Relaxed structures: BaHfV2O8

In BaHfV2O8, every Hf atom was replaced by Ti or Zr. Each began in the structure of BaHfV2O8, and the atoms and the lattice relaxed within its symmetry.

BaHfV2O8 (P-3m1), relaxed in HSE06 (VASP):
{"group": "P-3m1", "cell": {"a": 5.606, "c": 7.303}, "sites": [["Ba", "1a", 0, 0, 0], ["Hf", "1b", 0, 0, 0.5], ["O", "2d", "1/3", "2/3", 0.0281], ["O", "6i", 0.1645, 0.329, 0.3233], ["V", "2d", "1/3", "2/3", 0.2515]]}

BaZrV2O8 (P-3m1), relaxed in PBEsol (VASP):
{"group": "P-3m1", "cell": {"a": 5.616, "c": 7.231}, "sites": [["Ba", "1a", 0, 0, 0], ["O", "2d", "1/3", "2/3", 0.0153], ["O", "6i", 0.1642, 0.3284, 0.3176], ["V", "2d", "1/3", "2/3", 0.2432], ["Zr", "1b", 0, 0, 0.5]]}

BaTiV2O8 (P-3m1), held on the lattice of BaHfV2O8, relaxed in HSE06 (VASP):
{"group": "P-3m1", "cell": {"a": 5.606, "c": 7.301}, "sites": [["Ba", "1a", 0, 0, 0], ["O", "2d", "1/3", "2/3", 0.0498], ["O", "6i", 0.1617, 0.3234, 0.3396], ["Ti", "1b", 0, 0, 0.5], ["V", "2d", "1/3", "2/3", 0.2735]]}

BaTiV2O8 (P-3m1), held on the lattice of BaHfV2O8, relaxed in PBEsol (VASP):
{"group": "P-3m1", "cell": {"a": 5.599, "c": 7.206}, "sites": [["Ba", "1a", 0, 0, 0], ["O", "2d", "1/3", "2/3", 0.0381], ["O", "6i", 0.1609, 0.3218, 0.336], ["Ti", "1b", 0, 0, 0.5], ["V", "2d", "1/3", "2/3", 0.2672]]}

BaTiV2O8 (P-3m1), held on the lattice of BaHfV2O8, relaxed in r2SCAN (VASP):
{"group": "P-3m1", "cell": {"a": 5.61, "c": 7.28}, "sites": [["Ba", "1a", 0, 0, 0], ["O", "2d", "1/3", "2/3", 0.0421], ["O", "6i", 0.1613, 0.3226, 0.3376], ["Ti", "1b", 0, 0, 0.5], ["V", "2d", "1/3", "2/3", 0.2693]]}
